Relaxed structures from a DFT study of N on O's site in amorphous Ga-Zn oxide (Ga:Zn = 1:1)

They can include metastable forms and reference structures, such as a clean host or a free molecule. Learned potentials proposed many of the starting structures, and made any amorphous part.

A periodic cell (Ga36NO89Zn36, charge +1), relaxed in r2SCAN:
162
Lattice="12.613 0 0 0 12.613 0 0 0 12.613" pbc="T T T"
Ga 12.296 5.764 0.009
O 12.033 10.62 0.033
O 5.741 11.437 0.015
O 10.377 0.675 0.141
O 2.594 10.433 0.155
Zn 6.066 7.019 0.297
O 0.016 7.493 0.595
O 8.611 10.959 0.628
O 6.416 1.159 0.818
Zn 6.786 3.044 0.893
O 0.883 3.254 1.147
Zn 9.084 5.255 1.108
O 7.046 8.611 1.064
O 3.821 0.113 1.216
Zn 3.843 2.083 1.282
O 8.556 3.475 1.263
O 11.126 5.125 1.325
Zn 9.012 8.736 1.333
Zn 9.501 1.852 1.436
Ga 3.487 9.238 1.389
Zn 0.358 1.399 1.542
Ga 4.415 5.241 1.615
Ga 12.007 11.023 1.829
O 5.169 3.561 1.898
O 0.789 12.218 1.874
Ga 5.581 12.467 1.915
O 5.696 6.448 2.168
O 8.802 6.739 2.33
Ga 0.492 7.943 2.32
O 2.354 8.109 2.328
O 11.304 2.053 2.408
Ga 8.771 11.516 2.416
Zn 2.546 11.976 2.473
Ga 1.882 3.78 2.623
Ga 11.515 3.851 2.589
O 2.886 5.305 2.577
O 4.662 9.885 2.658
O 2.657 2.122 2.844
Zn 6.628 9.572 2.846
O 6.872 11.503 2.802
O 10.637 11.73 2.765
O 8.712 0.786 2.904
O 12.366 9.537 2.891
O 8.825 9.663 3.027
Ga 7.162 6.766 3.25
O 5.197 0.866 3.535
Zn 10.407 6.396 3.49
O 12.343 6.73 3.516
Zn 10.583 0.768 3.737
Zn 5.843 3.754 3.707
O 0.411 4.044 3.702
O 10.222 4.381 3.894
Zn 2.937 7.116 3.931
Zn 7.128 0.894 4.03
O 2.734 11.094 4.113
Ga 3.721 1.665 4.328
O 6.971 8.278 4.319
O 6.885 5.35 4.422
Ga 4.2 10.096 4.484
Zn 8.459 4.085 4.677
Ga 12.187 9.964 4.745
Ga 0.492 5.597 4.774
Ga 8.858 8.94 4.757
O 7.131 2.732 4.863
O 4.314 3.351 4.868
O 9.535 7.201 5.019
O 2.199 5.911 5.25
O 12.576 11.71 5.208
N 3.629 8.421 5.304
O 10.44 9.91 5.27
O 10.378 1.62 5.499
O 0.605 8.685 5.515
O 2.637 1.013 5.576
Zn 10.91 3.486 5.603
Zn 1.844 11.916 5.637
O 5.438 10.675 5.742
O 7.645 12.592 5.717
Zn 3.249 4.526 6.01
Zn 6.085 6.171 6.038
O 12.14 4.85 6.153
O 4.697 7.78 6.169
Zn 5.743 2.933 6.288
Zn 11.77 0.247 6.479
Ga 8.958 0.921 6.532
O 9.253 4.486 6.533
Ga 2.07 9 6.461
Zn 6.383 9.04 6.458
O 8.235 9.589 6.465
Ga 9.211 6.364 6.598
Ga 6.071 12.179 6.595
O 5.278 1.23 6.93
Ga 9.812 10.42 6.923
O 5.142 4.747 7.019
O 7.532 6.828 7.117
O 2.262 10.718 7.208
O 0.27 1.436 7.349
Zn 2.19 1.687 7.31
O 10.023 12.202 7.37
O 2.445 3.608 7.458
O 10.653 6.7 7.789
Ga 11.868 5.314 7.878
O 8.569 1.784 8.083
Zn 4.121 8.013 8.114
O 2.278 8.061 8.091
O 10.925 9.792 8.235
Zn 9.084 3.594 8.25
O 5.805 8.652 8.455
O 5.978 11.955 8.461
O 3.04 0.508 8.685
Ga 4.849 0.879 8.756
O 11.154 3.851 8.779
Ga 4.984 4.636 8.846
O 0.747 5.778 8.839
Ga 10.698 8.139 8.95
Ga 2.417 11.403 8.941
Zn 12.364 2.13 8.984
Ga 1.933 4.311 9.02
Zn 7.208 7.352 8.96
O 4.883 2.821 9.247
Zn 9.289 0.454 9.349
Ga 1.152 7.5 9.459
Zn 5.711 10.352 9.453
O 6.334 5.63 9.621
Zn 11.69 11.142 9.576
O 9.003 7.844 9.701
O 3.416 5.174 9.767
O 11.2 0.778 9.851
O 1.218 2.976 10.02
O 0.933 11.225 10.044
O 8.845 4.153 10.124
O 12.186 8.221 10.068
O 3.776 10.675 10.118
O 9.95 11.054 10.46
Ga 10.645 4.199 10.575
O 4.985 0.753 10.842
Zn 8.836 9.52 10.808
O 6.93 9.615 10.783
Ga 7.272 4.706 10.92
O 2.345 7.565 10.859
O 8.142 0.327 10.971
Ga 4.665 2.621 11.069
O 11.008 5.86 11.245
Zn 3.2 9.209 11.235
Zn 9.342 6.858 11.423
Ga 2.919 5.913 11.464
Ga 11.583 1.329 11.562
O 11.598 3.153 11.683
O 6.235 3.399 11.652
Ga 6.56 0.331 11.796
Ga 1.314 3.063 11.902
O 1.303 5.091 11.908
Zn 11.798 8.821 12.008
Zn 0.997 11.614 12.037
Zn 3.891 11.837 11.966
Ga 9.419 11.946 11.984
O 0.721 1.061 12.108
O 3.251 2.863 12.184
O 7.756 5.981 12.195
O 9.86 8.508 12.265
O 4.405 5.829 12.488
Ga 6.276 9.718 12.464
O 4.63 8.691 12.573

A periodic cell (Ga36NO89Zn36, charge +1), relaxed in HSE06:
162
Lattice="12.613 0 0 0 12.613 0 0 0 12.613" pbc="T T T"
Ga 12.299 5.751 0.008
O 5.749 11.434 0.008
O 10.365 0.686 0.13
O 12.04 10.6 0.052
O 2.597 10.437 0.173
Zn 6.075 7.005 0.301
O 0.014 7.477 0.6
O 8.618 10.962 0.628
O 6.423 1.158 0.805
Zn 6.778 3.047 0.879
O 0.89 3.24 1.133
Zn 9.085 5.245 1.113
O 7.034 8.611 1.058
O 3.837 0.111 1.223
Zn 3.846 2.083 1.286
O 8.54 3.473 1.287
O 11.13 5.111 1.319
Zn 8.994 8.731 1.333
Zn 9.487 1.85 1.441
Ga 3.488 9.232 1.4
Zn 0.336 1.396 1.53
Ga 4.41 5.24 1.611
Ga 12.011 11.018 1.841
O 5.171 3.567 1.895
O 0.78 12.222 1.883
Ga 5.592 12.488 1.918
O 5.707 6.428 2.162
O 8.8 6.733 2.334
Ga 0.486 7.938 2.318
O 2.343 8.111 2.333
O 11.294 2.059 2.406
Ga 8.768 11.51 2.412
O 2.876 5.292 2.549
Zn 2.54 11.983 2.465
Ga 1.878 3.777 2.607
Ga 11.508 3.851 2.59
O 4.654 9.847 2.681
O 2.663 2.13 2.846
Zn 6.624 9.572 2.843
O 6.864 11.502 2.79
O 10.634 11.725 2.757
O 8.708 0.771 2.906
O 12.37 9.531 2.896
O 8.82 9.666 3.029
Ga 7.161 6.765 3.248
O 5.204 0.887 3.529
Zn 10.402 6.394 3.501
O 12.342 6.728 3.517
Zn 10.577 0.766 3.726
Zn 5.834 3.758 3.709
O 0.408 4.043 3.685
O 10.22 4.38 3.894
Zn 7.133 0.901 4.042
Zn 2.916 7.163 3.959
O 2.751 11.111 4.11
Ga 3.722 1.674 4.325
O 6.975 8.274 4.311
O 6.881 5.357 4.421
Ga 4.197 10.101 4.495
Zn 8.449 4.099 4.686
Ga 12.191 9.959 4.748
Ga 0.496 5.588 4.76
Ga 8.855 8.939 4.753
O 7.126 2.742 4.861
O 4.313 3.353 4.875
O 9.532 7.204 5.023
O 2.201 5.901 5.225
O 12.579 11.7 5.211
N 3.632 8.439 5.337
O 10.447 9.893 5.27
O 10.38 1.616 5.497
O 0.62 8.696 5.518
O 2.649 1.016 5.575
Zn 10.908 3.493 5.596
Zn 1.848 11.921 5.628
O 5.438 10.688 5.744
O 7.639 12.606 5.732
Zn 3.246 4.526 6.017
Zn 6.099 6.168 6.046
O 12.15 4.851 6.146
O 4.685 7.799 6.162
Zn 5.738 2.93 6.285
Zn 11.774 0.253 6.469
Ga 8.97 0.911 6.534
O 9.261 4.494 6.53
Ga 2.068 9.018 6.481
Zn 6.382 9.061 6.462
O 8.239 9.596 6.452
Ga 9.221 6.369 6.6
Ga 6.069 12.185 6.605
O 5.285 1.232 6.946
Ga 9.818 10.415 6.912
O 5.14 4.755 7.028
O 7.545 6.823 7.12
O 2.255 10.73 7.219
Zn 2.194 1.69 7.308
O 0.279 1.416 7.364
O 10.029 12.192 7.356
O 2.441 3.614 7.467
O 10.663 6.702 7.784
Ga 11.88 5.319 7.866
O 8.585 1.786 8.073
Zn 4.123 8.001 8.099
O 2.277 8.074 8.101
Zn 9.097 3.594 8.246
O 10.915 9.789 8.232
O 5.804 8.653 8.449
O 5.971 11.953 8.464
O 3.046 0.508 8.692
Ga 4.849 0.876 8.763
O 11.162 3.864 8.771
O 0.754 5.779 8.832
Ga 4.984 4.632 8.851
Ga 10.702 8.138 8.945
Ga 2.414 11.411 8.949
Zn 12.365 2.128 8.985
Ga 1.935 4.313 9.027
Zn 7.207 7.356 8.955
O 4.885 2.823 9.251
Zn 9.282 0.476 9.36
Ga 1.153 7.497 9.458
Zn 5.702 10.348 9.455
O 6.337 5.625 9.618
Zn 11.682 11.143 9.566
O 9.011 7.847 9.694
O 3.418 5.175 9.768
O 11.19 0.787 9.855
O 1.216 2.984 10.025
O 0.927 11.232 10.042
O 8.852 4.158 10.116
O 12.187 8.217 10.06
O 3.764 10.671 10.124
O 9.958 11.044 10.477
Ga 10.651 4.207 10.562
O 5 0.756 10.838
Zn 8.832 9.517 10.813
O 6.924 9.608 10.787
Ga 7.281 4.706 10.91
O 2.345 7.561 10.854
O 8.141 0.312 10.973
Ga 4.675 2.616 11.067
O 11.013 5.856 11.249
Zn 3.185 9.211 11.253
Zn 9.35 6.86 11.408
Ga 2.917 5.913 11.464
Ga 11.572 1.341 11.559
O 6.239 3.406 11.639
O 11.589 3.157 11.667
Ga 6.562 0.321 11.793
Ga 1.327 3.053 11.9
O 1.309 5.086 11.911
Zn 11.788 8.806 12.018
Zn 0.975 11.606 12.033
Zn 3.902 11.827 11.979
Ga 9.423 11.945 11.986
O 0.704 1.057 12.102
O 3.259 2.844 12.176
O 7.771 5.971 12.185
O 9.852 8.501 12.268
O 4.399 5.832 12.488
Ga 6.262 9.711 12.46
O 4.62 8.694 12.581

A periodic cell (Ga36NO89Zn36, net moment 1 μB), relaxed in r2SCAN:
162
Lattice="12.613 0 0 0 12.613 0 0 0 12.613" pbc="T T T"
O 4.54 8.717 0.004
O 11.951 10.618 0.014
O 10.422 0.643 0.148
O 2.553 10.447 0.166
Zn 6.072 6.977 0.378
O 12.588 7.451 0.545
O 8.642 10.933 0.623
O 6.417 1.181 0.809
Zn 6.762 3.095 0.845
O 6.983 8.643 1.028
O 0.834 3.151 1.104
Zn 9.063 5.259 1.106
O 3.87 0.126 1.19
Zn 3.954 2.117 1.278
O 8.519 3.479 1.334
O 11.11 5.122 1.305
Zn 8.945 8.708 1.308
Zn 0.161 1.344 1.416
Zn 9.452 1.843 1.383
Ga 3.428 9.292 1.441
Ga 4.376 5.271 1.727
Ga 11.979 11.01 1.799
O 0.776 12.212 1.777
O 5.2 3.59 1.949
Ga 5.597 12.511 1.931
O 5.73 6.419 2.255
Ga 0.473 7.879 2.25
O 11.231 2.052 2.385
O 8.762 6.743 2.362
O 2.309 8.16 2.427
Ga 8.77 11.485 2.396
O 2.762 5.182 2.466
Zn 2.508 12.327 2.53
Ga 1.858 3.643 2.558
Ga 11.495 3.842 2.567
Zn 6.562 9.545 2.849
O 12.383 9.51 2.82
O 4.593 9.816 2.774
O 6.847 11.473 2.766
O 10.647 11.69 2.806
O 8.717 0.734 2.861
O 2.752 2.048 2.867
O 8.818 9.646 3.02
Ga 7.159 6.752 3.378
Zn 10.407 6.393 3.471
O 12.344 6.735 3.521
O 5.235 0.908 3.564
Zn 10.568 0.767 3.726
Zn 5.905 3.753 3.748
O 0.41 3.969 3.663
O 10.272 4.402 3.895
Zn 7.168 0.843 4.023
O 2.82 11.41 4.142
Zn 2.57 7.673 4.311
Ga 3.818 1.765 4.428
O 6.957 8.31 4.383
O 6.948 5.318 4.518
Ga 4.144 10.253 4.55
Zn 8.53 4.069 4.649
Ga 12.306 10.027 4.628
Ga 0.531 5.522 4.694
Ga 8.962 8.955 4.732
O 7.249 2.674 4.77
O 9.539 7.198 4.999
O 4.469 3.425 5.057
O 12.596 11.783 5.094
O 2.187 6.026 5.186
O 0.95 8.847 5.341
O 10.63 9.777 5.28
O 10.415 1.647 5.481
O 2.579 1.248 5.59
Zn 1.814 12.151 5.632
Zn 10.899 3.527 5.681
N 3.546 8.764 5.653
O 5.553 10.644 5.684
O 7.682 12.592 5.733
Zn 3.296 4.7 6.035
O 12.199 4.86 6.13
Zn 6.014 2.709 6.329
Zn 6.551 8.967 6.348
Zn 11.824 0.285 6.447
Zn 6.393 5.7 6.364
O 8.356 9.682 6.388
Ga 9.026 0.906 6.525
O 9.284 4.537 6.516
Ga 9.295 6.408 6.624
Ga 6.137 12.105 6.632
Ga 2 9.34 6.747
O 5.223 1.095 6.872
Ga 9.959 10.417 6.881
O 7.627 6.969 7.131
O 4.559 5.82 7.199
O 1.995 11.052 7.317
O 10.129 12.198 7.287
O 0.348 1.35 7.424
Zn 2.238 1.799 7.388
O 2.453 3.715 7.447
O 6.536 4.105 7.521
Zn 4.035 7.666 7.46
O 10.764 6.756 7.759
Ga 11.955 5.334 7.865
O 8.559 1.783 8.039
Zn 8.389 3.712 8.107
O 5.622 8.638 8.085
O 2.256 8.255 8.207
O 11.027 9.807 8.23
O 5.98 11.908 8.493
O 11.238 3.877 8.725
Ga 5.08 4.713 8.704
O 3.05 0.618 8.775
Ga 4.874 0.892 8.756
O 0.831 5.819 8.831
Zn 12.325 2.195 8.945
Zn 7.064 7.481 8.96
Ga 10.724 8.164 8.966
Ga 1.999 4.336 9.069
Ga 2.33 11.577 9.073
O 4.814 2.852 9.164
Zn 5.512 10.214 9.282
Zn 9.22 0.612 9.403
Ga 1.175 7.525 9.506
O 9.003 7.874 9.642
Zn 11.633 11.236 9.568
O 6.226 5.834 9.721
O 11.15 0.768 9.801
O 3.484 5.041 9.917
O 1.202 2.992 10.021
O 8.725 4.25 9.982
O 12.185 8.216 10.109
O 3.706 10.717 10.144
O 0.861 11.296 10.133
Ga 10.529 4.215 10.411
O 9.883 11.017 10.439
O 6.782 9.395 10.634
O 5.021 0.82 10.811
Zn 8.732 9.511 10.756
Ga 7.206 4.812 10.89
O 2.327 7.535 10.937
O 8.178 0.38 11.034
Ga 4.635 2.708 10.978
O 10.963 5.842 11.176
Zn 3.133 9.212 11.245
Zn 9.321 6.862 11.358
Ga 11.525 1.383 11.492
Ga 2.948 5.886 11.514
O 11.349 3.172 11.63
O 6.213 3.454 11.611
Ga 6.552 0.358 11.775
Ga 1.381 3.025 11.89
O 1.3 5.049 11.929
O 0.66 1.092 12.035
Zn 11.736 8.812 11.997
Zn 3.901 11.826 11.968
Ga 9.459 11.912 11.984
Zn 0.965 11.621 12.106
O 3.277 2.833 12.19
O 7.776 5.983 12.228
O 9.791 8.505 12.237
Ga 6.178 9.654 12.35
Ga 12.255 5.709 12.545
O 5.777 11.413 12.521
O 4.41 5.86 12.591

A periodic cell (Ga36NO89Zn36, net moment 1 μB), relaxed in HSE06:
162
Lattice="12.613 0 0 0 12.613 0 0 0 12.613" pbc="T T T"
O 4.53 8.727 0.005
O 11.962 10.599 0.042
O 10.417 0.646 0.138
O 2.553 10.456 0.178
Zn 6.089 6.962 0.382
O 12.584 7.442 0.553
O 8.644 10.935 0.625
O 6.414 1.178 0.799
Zn 6.757 3.092 0.835
O 6.97 8.643 1.02
O 0.848 3.144 1.095
Zn 9.064 5.251 1.112
O 3.883 0.126 1.199
Zn 3.952 2.119 1.281
O 8.513 3.474 1.323
O 11.114 5.112 1.303
Zn 8.927 8.708 1.308
Zn 0.153 1.348 1.409
Zn 9.448 1.841 1.381
Ga 3.427 9.288 1.445
Ga 4.378 5.27 1.714
Ga 11.986 11.008 1.82
O 0.766 12.222 1.795
O 5.203 3.596 1.944
Ga 5.602 12.533 1.942
O 5.734 6.407 2.253
Ga 0.472 7.88 2.252
O 11.227 2.06 2.379
O 2.767 5.175 2.446
O 8.755 6.736 2.367
O 2.303 8.158 2.418
Ga 8.768 11.482 2.393
Ga 1.854 3.65 2.55
Zn 2.505 12.327 2.521
Ga 11.487 3.844 2.572
Zn 6.558 9.55 2.843
O 12.394 9.51 2.834
O 4.586 9.803 2.779
O 6.841 11.477 2.757
O 10.642 11.69 2.804
O 8.712 0.726 2.856
O 2.754 2.064 2.868
O 8.813 9.649 3.022
Ga 7.155 6.755 3.38
Zn 10.403 6.391 3.48
O 12.343 6.735 3.519
O 5.24 0.928 3.563
O 0.406 3.975 3.649
Zn 10.556 0.774 3.713
Zn 5.893 3.76 3.752
O 10.266 4.4 3.895
Zn 7.176 0.852 4.034
O 2.846 11.43 4.137
Zn 2.583 7.653 4.302
Ga 3.812 1.77 4.425
O 6.955 8.311 4.375
O 6.937 5.327 4.521
Ga 4.153 10.267 4.546
Ga 12.318 10.01 4.644
Zn 8.518 4.088 4.66
Ga 0.527 5.521 4.686
Ga 8.962 8.955 4.726
O 7.244 2.687 4.763
O 9.534 7.202 5
O 4.463 3.423 5.059
O 0.002 11.76 5.108
O 2.187 6.002 5.162
O 10.638 9.759 5.276
O 0.969 8.845 5.353
O 10.415 1.645 5.476
O 2.588 1.241 5.591
N 3.535 8.777 5.633
Zn 1.832 12.137 5.633
Zn 10.896 3.533 5.677
O 5.551 10.66 5.688
O 7.677 12.611 5.749
Zn 3.289 4.697 6.047
O 12.2 4.866 6.125
Zn 6.008 2.711 6.321
Zn 6.554 8.996 6.344
Zn 11.833 0.291 6.429
Zn 6.397 5.702 6.376
O 8.365 9.686 6.374
Ga 9.041 0.895 6.53
O 9.287 4.547 6.514
Ga 9.301 6.415 6.624
Ga 6.133 12.114 6.638
Ga 2.007 9.332 6.759
O 5.228 1.1 6.886
Ga 9.969 10.411 6.866
O 7.638 6.964 7.134
O 4.559 5.817 7.209
O 2.017 11.039 7.326
O 10.145 12.187 7.259
O 0.343 1.35 7.427
Zn 2.23 1.801 7.382
O 2.444 3.717 7.459
O 6.532 4.101 7.521
Zn 4.027 7.646 7.526
O 10.769 6.76 7.755
Ga 11.96 5.34 7.857
O 8.577 1.789 8.028
Zn 8.386 3.716 8.101
O 5.621 8.638 8.077
O 2.251 8.24 8.209
O 11.015 9.804 8.226
O 5.971 11.909 8.492
O 11.246 3.891 8.723
Ga 5.082 4.709 8.708
O 3.05 0.616 8.776
Ga 4.868 0.891 8.758
O 0.83 5.817 8.829
Zn 12.322 2.198 8.945
Zn 7.066 7.48 8.953
Ga 10.726 8.165 8.961
Ga 1.998 4.337 9.078
Ga 2.33 11.579 9.077
O 4.808 2.858 9.169
Zn 5.512 10.215 9.283
Zn 9.204 0.671 9.433
Ga 1.168 7.515 9.512
O 9.011 7.874 9.639
Zn 11.62 11.245 9.555
O 6.232 5.826 9.716
O 11.136 0.779 9.806
O 3.478 5.053 9.915
O 1.197 2.999 10.029
O 8.731 4.249 9.979
O 12.183 8.214 10.102
O 3.698 10.712 10.145
O 0.855 11.304 10.124
Ga 10.534 4.22 10.404
O 9.898 10.998 10.466
O 6.78 9.392 10.636
O 5.036 0.827 10.802
Zn 8.732 9.503 10.761
Ga 7.215 4.809 10.884
O 2.323 7.534 10.932
O 8.176 0.366 11.042
Ga 4.647 2.703 10.978
O 10.968 5.835 11.183
Zn 9.329 6.861 11.348
Zn 3.12 9.215 11.258
Ga 11.521 1.387 11.492
Ga 2.945 5.889 11.513
O 11.335 3.169 11.617
O 6.216 3.461 11.602
Ga 6.549 0.348 11.774
Ga 1.393 3.021 11.889
O 1.303 5.049 11.934
O 0.65 1.089 12.033
Zn 11.725 8.802 12.006
Zn 3.907 11.812 11.983
Ga 9.464 11.907 11.988
Zn 0.943 11.612 12.1
O 3.285 2.822 12.181
O 7.786 5.976 12.218
O 9.785 8.495 12.243
Ga 6.165 9.649 12.344
Ga 12.257 5.704 12.549
O 5.78 11.408 12.505
O 4.407 5.868 12.587

A periodic cell (Ga36NO89Zn36, charge -1), relaxed in r2SCAN:
162
Lattice="12.613 0 0 0 12.613 0 0 0 12.613" pbc="T T T"
O 4.563 8.719 0.005
O 11.994 10.6 0.006
O 10.383 0.665 0.135
O 2.572 10.447 0.166
Zn 6.055 7.001 0.371
O 12.589 7.451 0.563
O 8.607 10.948 0.601
O 6.444 1.181 0.801
Zn 6.759 3.096 0.846
O 6.991 8.643 1.042
O 0.83 3.146 1.11
Zn 9.06 5.258 1.116
O 3.864 0.137 1.193
Zn 3.925 2.123 1.293
O 8.514 3.478 1.348
O 11.101 5.103 1.292
Zn 8.95 8.691 1.328
Zn 0.194 1.333 1.443
Zn 9.448 1.838 1.42
Ga 3.441 9.278 1.45
Ga 4.373 5.274 1.714
Ga 12.008 10.986 1.793
O 0.796 12.198 1.797
O 5.197 3.596 1.945
Ga 5.596 12.525 1.922
O 5.717 6.429 2.251
Ga 0.476 7.887 2.277
O 11.241 2.04 2.392
O 2.743 5.2 2.412
O 8.754 6.74 2.376
O 2.309 8.155 2.424
Ga 8.77 11.486 2.38
Zn 2.539 12.218 2.525
Ga 1.849 3.663 2.564
Ga 11.489 3.837 2.566
O 10.647 11.697 2.731
O 12.348 9.5 2.844
O 4.6 9.82 2.776
O 6.849 11.495 2.761
O 8.732 0.727 2.892
O 2.746 2.081 2.879
Zn 6.557 9.565 2.86
O 8.793 9.654 3.018
Ga 7.14 6.759 3.378
O 5.238 0.942 3.545
Zn 10.396 6.404 3.487
O 12.329 6.705 3.494
Zn 10.609 0.724 3.736
Zn 5.897 3.738 3.749
O 0.396 3.966 3.666
O 10.264 4.405 3.89
Zn 7.164 0.826 4.032
O 2.833 11.349 4.152
Zn 2.649 7.66 4.326
Ga 3.805 1.76 4.429
O 6.962 8.315 4.391
O 6.941 5.317 4.513
Zn 8.525 4.068 4.649
Ga 4.149 10.17 4.606
Ga 0.524 5.533 4.69
Ga 12.227 10.027 4.672
O 7.249 2.672 4.771
Ga 8.909 8.98 4.756
O 9.579 7.248 5.019
O 4.465 3.417 5.064
O 2.195 5.977 5.138
O 12.559 11.817 5.056
O 10.499 9.948 5.243
O 0.718 8.81 5.435
O 10.433 1.643 5.476
O 2.573 1.207 5.582
N 3.593 8.698 5.649
O 5.592 10.719 5.647
Zn 1.804 12.099 5.613
O 7.703 -0.001 5.75
Zn 10.912 3.524 5.672
Zn 3.293 4.702 6.051
O 12.197 4.866 6.13
Zn 6.014 2.723 6.332
Zn 6.459 9.037 6.343
Zn 6.388 5.703 6.365
O 8.305 9.653 6.448
Zn 11.823 0.269 6.46
Ga 9.036 0.944 6.526
O 9.301 4.531 6.504
Ga 9.317 6.405 6.617
Ga 2.007 9.255 6.63
Ga 6.147 12.133 6.641
O 5.222 1.114 6.88
Ga 9.885 10.449 6.91
O 7.655 6.914 7.145
O 4.564 5.813 7.209
Zn 4.102 7.723 7.338
O 1.999 10.988 7.268
O 10.103 12.226 7.344
O 0.333 1.359 7.424
Zn 2.23 1.774 7.373
O 2.447 3.693 7.448
O 6.546 4.104 7.53
O 10.772 6.747 7.771
Ga 11.973 5.335 7.869
O 8.576 1.815 8.044
Zn 8.399 3.738 8.113
O 5.681 8.644 8.13
O 2.281 8.261 8.184
O 10.988 9.815 8.223
O 5.984 11.927 8.504
O 11.251 3.881 8.73
Ga 5.088 4.723 8.709
O 3.044 0.581 8.751
Ga 4.86 0.895 8.759
O 0.846 5.814 8.839
Zn 7.094 7.479 8.941
Zn 12.334 2.192 8.96
Ga 10.732 8.166 8.959
Ga 2.343 11.514 9.011
Ga 2.008 4.327 9.069
O 4.808 2.853 9.168
Zn 5.541 10.219 9.293
Zn 9.246 0.589 9.367
Ga 1.205 7.547 9.466
Zn 11.647 11.218 9.566
O 6.237 5.835 9.729
O 9.017 7.874 9.658
O 11.164 0.768 9.814
O 3.489 5.024 9.932
O 1.216 2.982 10.027
O 8.739 4.258 9.997
O 12.201 8.221 10.091
O 3.718 10.709 10.136
O 0.878 11.282 10.104
Ga 10.546 4.22 10.416
O 9.904 11.016 10.452
O 6.812 9.441 10.668
O 5 0.827 10.821
Zn 8.753 9.51 10.778
Ga 7.213 4.816 10.898
O 2.322 7.54 10.937
O 8.157 0.369 10.985
Ga 4.625 2.722 10.982
O 10.972 5.848 11.182
Zn 3.159 9.204 11.238
Zn 9.327 6.863 11.369
Ga 11.526 1.379 11.508
Ga 2.94 5.893 11.511
O 11.388 3.176 11.621
O 6.214 3.456 11.61
Ga 6.546 0.364 11.762
Ga 1.369 3.032 11.896
O 1.297 5.05 11.935
Zn 11.758 8.798 11.988
Zn 3.895 11.832 11.956
Ga 9.429 11.934 11.968
O 0.659 1.076 12.05
Zn 0.981 11.614 12.074
O 3.269 2.839 12.198
O 7.779 5.986 12.239
O 9.808 8.501 12.26
Ga 6.202 9.68 12.376
O 5.765 11.432 12.534
Ga 12.258 5.717 12.556
O 4.412 5.864 12.578
